Crystal record: BaCu2O4 (I41/a)

BaCu2O4 was modelled from SrCu2O4 (I41/a; itself a constructed crystal) by replacing Sr by Ba.

The geometry is from r2SCAN (500 eV cutoff) under symmetry constraints. Single-point runs followed with the hybrid HSE06.

Computing times, on virtual CPUs of a shared AMD EPYC server
Method | k-points | One run
r2SCAN | 6×6×6 | 85 s on 1 CPU
r2SCAN+D3(BJ) | 6×6×6 | 55 s on 1 CPU
r2SCAN0 | 4×4×4 | 2.9 min on 2 CPUs
HSE06 | 3×3×3 | 73 s on 1 CPU
One run is the wall time to compute the 14-atom cell from scratch, at fixed geometry with those k-points, plus any analysis of its bands, orbitals and charges, which differs between methods. Semilocal runs correct the energies, forces and stresses of HSE06 for a coarse k-mesh, and a single run's time leaves them out.

For the thermal conductivity, force constants were fitted to randomly displaced supercells, with k-meshes of their own, for the phonons' Boltzmann equation with three-phonon, four-phonon and isotope scattering. The crystal is perfect, ordered and at its 0 K volume, and conduction and scattering by electrons are left out. With r2SCAN or PBEsol, half of about 90 measured crystals came within a fifth and nine in ten within a factor of 2, not counting the softest and most anharmonic, for which no value is given. Heat that tunnels between modes is added, by Wigner's formula. A learned potential lacks long-range dipole forces, and is typically 10 to 25% from DFT. The HSE06 k-mesh is coarse, which can put its gap about 0.05 eV off.

The crystal is tetragonal (I41/a). Its primitive cell in POSCAR format:
BaCu2O4
1.0
-3.1349 3.1349 4.7285
3.1349 -3.1349 4.7285
3.1349 3.1349 -4.7285
O Cu Ba
8 4 2
Direct
0.701 0.603 0.3903
0.049 0.647 0.1097
0.353 0.4627 0.402
0.397 0.7873 0.098
0.2127 0.3107 0.6097
0.5373 0.9393 0.8903
0.0607 0.951 0.598
0.6893 0.299 0.902
0.875 0.625 0.25
0.375 0.625 0.25
0.375 0.625 0.75
0.375 0.125 0.75
0.75 0.25 0.5
0 0 0

Property | Method and value
Band gap (eV) | r2SCAN gives 1.01, HSE06 gives 2.23
Formation energy (eV/atom) | r2SCAN gives −1.404
Volume per atom (Å³) | r2SCAN gives 13.28
Mean lattice thermal conductivity at 300 K (W/(m K)) | r2SCAN gives 7.1

In r2SCAN the gap is nearly direct; the valence edge is mainly O p; the conduction edge is mainly O p and Cu d. r2SCAN0 typically makes a semiconductor's gap 0.7 eV too wide. The hybrid r2SCAN0 in a DFT program disagrees on the band gap, giving 3.14 eV.

At 0 K, r2SCAN finds no imaginary vibration at the zone centre.